Relaxed point defects in TeSe3O (P1)

Each is one defect in a periodic cell, named by the atoms that it adds and removes. Nearby atoms may have rearranged, and its site needn't be the most stable one. Unless it was free, the lattice is the bulk crystal's, which may come from another functional.

One interstitial H atom (HO10Se30Te10, charge +1), loosely relaxed in r2SCAN+rVV10:
51
Lattice="9.1605 -6.2425 -0.076 5.6038 2.0415 -9.6879 6.6938 4.06 9.563" pbc="T T T"
Se 11.998 -2.284 -9.101
Se 9.027 1.356 -7.384
Se 4.748 1.357 -7.307
Se 14.432 -1.431 -6.467
Se 10.121 -1.423 -6.388
Se 10.946 -3.593 -5.905
Se 15.195 -3.61 -5.931
Se 12.862 -0.851 -4.77
Se 8.693 -0.818 -4.592
Se 14.323 -0.268 -3.02
Se 10.213 -0.157 -2.913
Se 5.89 -0.061 -2.88
H 16.487 -2.2 -2.79
O 16.352 -2.586 -1.895
Te 14.324 -2.695 -1.703
Te 6.138 -2.468 -1.562
Te 10.343 -2.578 -1.543
Te 9.917 3.602 -1.537
O 7.988 -2.243 -1.271
O 12.214 -2.342 -1.24
O 11.73 3.908 -1.228
O 14.43 -1.421 -0.209
Te 12.924 -0.078 -0.167
Te 17.146 -0.087 -0.184
Te 8.613 -0.046 -0.172
O 18.519 -1.551 -0.082
Te 4.315 -0.027 -0.11
O 13.856 4.817 -0.058
O 5.841 -1.294 -0.005
O 10.101 -1.349 -0.034
Se 10.195 1.786 0.547
Se 14.496 1.778 0.486
Se 5.834 1.917 0.534
Se 10.675 -4.349 0.57
Se 16.337 -0.818 2.235
Se 7.69 -0.699 2.221
Se 12.128 -0.788 2.262
Se 12.616 2.664 3.248
Se 13.251 -3.552 3.278
Se 8.372 2.666 3.289
Se 9.048 0.435 3.717
Se 13.409 0.478 3.721
Se 4.769 0.469 3.795
Se 11.754 -2.881 5.006
Se 6.879 3.248 5.042
Se 11.114 3.243 4.996
Se 13.231 -2.229 6.723
Se 8.323 4.017 6.738
Te 8.578 1.61 8.074
O 10.419 1.854 8.346
Te 6.719 4.039 9.54

One interstitial H atom (HO10Se30Te10, charge -1), loosely relaxed in r2SCAN+rVV10:
51
Lattice="9.1605 -6.2425 -0.076 5.6038 2.0415 -9.6879 6.6938 4.06 9.563" pbc="T T T"
Se 11.975 -2.345 -9.162
Se 8.949 1.394 -7.386
Se 10.192 -1.456 -6.422
Se 14.595 -1.71 -6.229
Se 10.979 -3.673 -6.065
Se 6.159 2.672 -4.886
Se 8.707 -0.888 -4.657
Se 12.987 -0.841 -4.701
H 16.329 -2.774 -4.219
Se 10.151 -0.124 -2.957
Se 14.406 -0.101 -2.99
Se 5.917 -0.131 -2.934
Te 14.656 -2.573 -1.71
Te 9.852 3.602 -1.678
Te 6.091 -2.553 -1.555
Te 10.418 -2.65 -1.548
O 16.506 -2.313 -1.517
O 12.253 -2.319 -1.382
O 11.691 3.84 -1.403
O 7.935 -2.273 -1.241
Te 17.141 -0.149 -0.37
O 18.623 -1.445 -0.256
Te 8.554 -0.139 -0.263
Te 12.88 -0.083 -0.258
O 14.388 -1.374 -0.152
O 13.861 4.792 -0.185
O 10.099 -1.368 -0.088
Te 4.249 -0.039 -0.143
Te 12.226 5.963 -0.089
O 5.754 -1.35 -0.035
Se 10.082 1.799 0.405
Se 14.425 1.793 0.389
Se 10.735 -4.381 0.491
Se 5.825 1.81 0.496
Se 16.326 -0.839 2.076
Se 11.547 5.229 2.108
Se 7.769 -0.872 2.193
Se 12.086 -0.753 2.181
Se 13.269 -3.463 3.147
Se 12.67 2.69 3.103
Se 8.344 2.608 3.168
Se 9.08 0.403 3.628
Se 13.433 0.47 3.631
Se 4.729 0.537 3.739
Se 11.879 -2.713 4.928
Se 6.88 3.228 4.941
Se 11.185 3.227 4.88
Se 13.351 -2.137 6.646
Se 8.341 3.982 6.611
Te 8.533 1.586 7.955
O 10.384 1.796 8.189
